Tetragonal Cs2CaH2Cl2 from first principles

Cs2CaH2Cl2 was derived from K2CaH2Br2 (P4/mmm; itself a randomly generated crystal) by replacing Br by Cl, then replacing K by Cs.

How was it computed?
PBE+D3(BJ): plane-wave DFT (VASP), gave the structure
G0W0@PBE: many-body GW (VASP), at the PBE+D3(BJ) geometry
SevenNet-l3i5+D3(BJ): machine-learned potential, relaxed for itself

Computing times, on virtual CPUs of a shared server
Method | k-points | One run
PBE+D3(BJ) (VASP) | 6×6×3 | not given
r2SCAN+D3(BJ) (GPAW) | 6×6×3 | 3.5 min on 2 CPUs
HSE06@PBE (GPAW) | 3×3×2 | 37 s on 2 CPUs
G0W0@PBE (VASP) | 3×3×1 | not given
SevenNet-l3i5+D3(BJ) | n/a | under 1 s on 1 CPU
One run is the wall time to compute the 7-atom cell from scratch, at fixed geometry with those k-points, plus any analysis of its bands, orbitals and charges, which differs between methods.

A machine-learned potential finds that this structure, once disturbed, distorts and gains at least 39 meV per atom. The G0W0@PBE k-mesh misses a band edge, which was reached by a step of 0.34 eV along the PBE+D3(BJ) bands.

Where are the atoms?
The crystal is tetragonal (P4/mmm). Its primitive cell in POSCAR format:
Cs2CaH2Cl2
1.0
4.7547 0 0
0 4.7547 0
0 0 9.4458
H Cs Ca Cl
2 2 1 2
Direct
0.5 0 0.5
0 0.5 0.5
0.5 0.5 0.2521
0.5 0.5 0.7479
0 0 0.5
0 0 0.2113
0 0 0.7887

What is known of its stability?
At 0 K, PBE+D3(BJ) finds it unstable against strain, though PBE+D3(BJ) in the program GPAW finds no imaginary vibration at the zone centre.

What does the calculation predict?
Property | PBE+D3(BJ) | G0W0@PBE | SevenNet-l3i5+D3(BJ)
Band gap (eV) | 3.73 | 6.43 | n/a
Formation energy (eV/atom) | −1.352 | n/a | −1.364
Volume per atom (Å³) | 30.51 | n/a | 32.18
Mean static permittivity | 6.3 | n/a | n/a

In PBE+D3(BJ) the gap is indirect; the valence edge is mainly H s; the conduction edge is mainly Ca d. Local-orbital LDA in the program SIESTA disagrees on the volume per atom, giving 27.84 Å³.